Relaxed crystal structures

InAl2As3 (Cc), relaxed in HSE06+D3:
{"group": "Cc", "cell": {"a": 7.026, "b": 12.188, "c": 7.023, "beta": 109.3}, "sites": [["In", "4a", 0, 0.0864, 0], ["Al", "4a", 0.0006, 0.2534, 0.5009], ["Al", "4a", 0.0008, 0.4173, 1.0004], ["As", "4a", 0.1079, 0.4177, 0.3676], ["As", "4a", 0.133, 0.2606, 0.8693], ["As", "4a", 0.1366, 0.0924, 0.3901]]}

TlInO2(OH)2 (P21/c), relaxed in HSE06+D3:
{"group": "P2_1/c", "cell": {"a": 6.404, "b": 4.63, "c": 6.273, "beta": 116.86}, "sites": [["Tl", "2a", 0, 0, 0], ["In", "2d", 0.5, 0, 0.5], ["O", "4e", 0.8113, 0.2516, 0.1841], ["O", "4e", 0.3354, 0.2045, 0.6992], ["H", "4e", 0.2722, 0.0256, 0.7447]]}

TlIn3O4(OH)4 (P-1), relaxed in HSE06+D3:
{"group": "P-1", "cell": {"a": 6.219, "b": 4.561, "c": 6.273, "alpha": 90.15, "beta": 116.44, "gamma": 90.46}, "sites": [["In", "1a", 0, 0, 0], ["In", "1g", 0, 0.5, 0.5], ["Tl", "1f", 0.5, 0, 0.5], ["In", "1e", 0.5, 0.5, 0], ["O", "2i", 0.816, 0.2325, 0.179], ["O", "2i", 0.1783, 0.7358, 0.3176], ["O", "2i", 0.3102, 0.2232, 0.6914], ["O", "2i", 0.6911, 0.7091, 0.8253], ["H", "2i", 0.2525, 0.0303, 0.7443], ["H", "2i", 0.7489, 0.5267, 0.7677]]}

TlIn2O3(OH)3 (Pmn21), relaxed in HSE06+D3:
{"group": "Pmn2_1", "cell": {"a": 9.953, "b": 5.32, "c": 4.602}, "sites": [["Tl", "2a", 0, 0.2267, 0], ["In", "4b", 0.3333, 0.2364, -0.0059], ["O", "2a", 0, 0.6179, 0.2178], ["O", "4b", 0.3273, 0.6084, 0.2096], ["O", "2a", 0, 0.8747, 0.7483], ["O", "4b", 0.3274, 0.8895, 0.7588], ["H", "2a", 0, 0.719, 0.0307], ["H", "4b", 0.3278, 0.7214, 0.0319]]}

TlIn2GaO4(OH)4 (P21), relaxed in HSE06+D3:
{"group": "P2_1", "cell": {"a": 12.906, "b": 4.534, "c": 6.118, "beta": 121.66}, "sites": [["Tl", "2a", 0.864, 0, 0.7158], ["In", "2a", 0.1293, -0.0078, 0.7421], ["Ga", "2a", 0.3765, -0.0097, 0.7387], ["In", "2a", 0.6144, -0.0125, 0.7289], ["O", "2a", 0.0413, 0.7149, 0.8894], ["O", "2a", 0.2981, 0.719, 0.8901], ["O", "2a", 0.5276, 0.7092, 0.8987], ["O", "2a", 0.7754, 0.7079, 0.884], ["O", "2a", 0.9714, 0.2592, 0.6107], ["O", "2a", 0.2353, 0.232, 0.6358], ["O", "2a", 0.4585, 0.234, 0.6179], ["O", "2a", 0.7001, 0.2662, 0.5867], ["H", "2a", 0.0135, 0.5299, 0.7788], ["H", "2a", 0.2765, 0.53, 0.7887], ["H", "2a", 0.498, 0.5265, 0.7901], ["H", "2a", 0.7446, 0.5311, 0.761]]}

TlIn3(OH)8F4 (P-1), relaxed in HSE06+D3:
{"group": "P-1", "cell": {"a": 6.861, "b": 6.964, "c": 6.938, "alpha": 109.59, "beta": 109.14, "gamma": 109.87}, "sites": [["Tl", "1h", 0.5, 0.5, 0.5], ["In", "1d", 0.5, 0, 0], ["In", "1c", 0, 0.5, 0], ["In", "1b", 0, 0, 0.5], ["O", "2i", 0.4777, 0.2972, 0.1668], ["O", "2i", 0.1609, 0.4806, 0.2995], ["O", "2i", 0.3151, 0.1545, 0.497], ["O", "2i", 0.3262, 0.8266, 0.1527], ["F", "2i", 0.1351, 0.2984, 0.8277], ["F", "2i", 0.8378, 0.1341, 0.3008], ["H", "2i", 0.3659, 0.3088, 0.0488], ["H", "2i", 0.0413, 0.37, 0.3125], ["H", "2i", 0.308, 0.0371, 0.363], ["H", "2i", 0.4512, 0.8244, 0.2708]]}

Tl3In5(OH)16F8 (P-1), relaxed in HSE06+D3:
{"group": "P-1", "cell": {"a": 7.908, "b": 7.984, "c": 8.072, "alpha": 90.06, "beta": 90.66, "gamma": 90.17}, "sites": [["Tl", "1a", 0, 0, 0], ["Tl", "1d", 0.5, 0, 0], ["Tl", "1c", 0, 0.5, 0], ["In", "1e", 0.5, 0.5, 0], ["In", "1b", 0, 0, 0.5], ["In", "1f", 0.5, 0, 0.5], ["In", "1g", 0, 0.5, 0.5], ["In", "1h", 0.5, 0.5, 0.5], ["O", "2i", 0.7511, 0.9145, 0.0797], ["O", "2i", 0.7446, 0.5868, 0.0807], ["O", "2i", 0.7496, 0.5806, 0.4307], ["O", "2i", 0.7504, 0.919, 0.4271], ["O", "2i", 0.0767, 0.7483, 0.9133], ["O", "2i", 0.0746, 0.7493, 0.5765], ["O", "2i", 0.4321, 0.7488, 0.575], ["O", "2i", 0.4232, 0.7452, 0.9227], ["H", "2i", 0.7496, 0.7906, 0.0709], ["H", "2i", 0.747, 0.5769, 0.202], ["H", "2i", 0.7492, 0.7035, 0.4394], ["H", "2i", 0.7496, 0.9224, 0.3059], ["H", "2i", 0.0636, 0.7483, 0.7913], ["H", "2i", 0.1979, 0.7505, 0.5658], ["H", "2i", 0.4413, 0.7473, 0.6958], ["H", "2i", 0.2992, 0.7465, 0.9271], ["F", "2i", 0.9229, 0.0486, 0.7406], ["F", "2i", 0.5751, 0.0515, 0.741], ["F", "2i", 0.5705, 0.4597, 0.752], ["F", "2i", 0.9251, 0.4464, 0.7426]]}

TlPbCdIn5(OH)16F8 (P-1), relaxed in HSE06+D3:
{"group": "P-1", "cell": {"a": 7.92, "b": 7.98, "c": 8.02, "alpha": 90.37, "beta": 90.05, "gamma": 90}, "sites": [["Pb", "1a", 0, 0, 0], ["Cd", "1d", 0.5, 0, 0], ["Tl", "1c", 0, 0.5, 0], ["In", "1e", 0.5, 0.5, 0], ["In", "1b", 0, 0, 0.5], ["In", "1f", 0.5, 0, 0.5], ["In", "1g", 0, 0.5, 0.5], ["In", "1h", 0.5, 0.5, 0.5], ["O", "2i", 0.767, 0.9144, 0.0782], ["O", "2i", 0.7512, 0.5869, 0.0803], ["O", "2i", 0.7522, 0.5804, 0.4303], ["O", "2i", 0.7553, 0.9179, 0.4281], ["O", "2i", 0.074, 0.7559, 0.9115], ["O", "2i", 0.0766, 0.751, 0.5771], ["O", "2i", 0.4317, 0.7486, 0.5777], ["O", "2i", 0.4295, 0.7393, 0.9199], ["H", "2i", 0.764, 0.7902, 0.0681], ["H", "2i", 0.7513, 0.5774, 0.2027], ["H", "2i", 0.7511, 0.7033, 0.4397], ["H", "2i", 0.7536, 0.9216, 0.3063], ["H", "2i", 0.0661, 0.7551, 0.7877], ["H", "2i", 0.2003, 0.7512, 0.5664], ["H", "2i", 0.4421, 0.7475, 0.7001], ["H", "2i", 0.3073, 0.7428, 0.9284], ["F", "2i", 0.9178, 0.0469, 0.7486], ["F", "2i", 0.5677, 0.0562, 0.7392], ["F", "2i", 0.5699, 0.4522, 0.7495], ["F", "2i", 0.9227, 0.4463, 0.7437]]}

TlPbHgIn5(OH)16F8 (P-1), relaxed in HSE06+D3:
{"group": "P-1", "cell": {"a": 7.95, "b": 7.973, "c": 8.055, "alpha": 90.57, "beta": 89.68, "gamma": 90.32}, "sites": [["Pb", "1a", 0, 0, 0], ["Hg", "1d", 0.5, 0, 0], ["Tl", "1c", 0, 0.5, 0], ["In", "1e", 0.5, 0.5, 0], ["In", "1b", 0, 0, 0.5], ["In", "1f", 0.5, 0, 0.5], ["In", "1g", 0, 0.5, 0.5], ["In", "1h", 0.5, 0.5, 0.5], ["O", "2i", 0.7735, 0.9105, 0.0856], ["O", "2i", 0.7495, 0.5848, 0.0805], ["O", "2i", 0.7524, 0.5796, 0.4312], ["O", "2i", 0.7563, 0.9177, 0.4294], ["O", "2i", 0.0766, 0.7544, 0.9115], ["O", "2i", 0.0768, 0.7507, 0.576], ["O", "2i", 0.4326, 0.7481, 0.5797], ["O", "2i", 0.4282, 0.7409, 0.9212], ["H", "2i", 0.7677, 0.7865, 0.0718], ["H", "2i", 0.7493, 0.5752, 0.2023], ["H", "2i", 0.7518, 0.7027, 0.4408], ["H", "2i", 0.7562, 0.9199, 0.308], ["H", "2i", 0.0677, 0.7535, 0.7885], ["H", "2i", 0.2, 0.7514, 0.5654], ["H", "2i", 0.4423, 0.7464, 0.701], ["H", "2i", 0.3062, 0.7444, 0.9296], ["F", "2i", 0.915, 0.039, 0.7494], ["F", "2i", 0.5703, 0.0706, 0.7313], ["F", "2i", 0.5694, 0.4572, 0.7502], ["F", "2i", 0.9246, 0.4462, 0.7445]]}

TlIn2O3(OH)3 (Pnma), relaxed in HSE06+D3:
{"group": "Pnma", "cell": {"a": 10.625, "b": 9.984, "c": 4.789}, "sites": [["Tl", "4c", 0.1466, 0.25, 0.9094], ["In", "8d", 0.1401, 0.5834, 0.9203], ["O", "4c", 0.818, 0.25, 0.3354], ["O", "8d", 0.8119, 0.5768, 0.3503], ["O", "4c", 0.9331, 0.25, 0.8153], ["O", "8d", 0.9387, 0.5782, 0.8148], ["H", "4c", 0.9028, 0.25, 0.618], ["H", "8d", 0.9023, 0.5789, 0.6225]]}
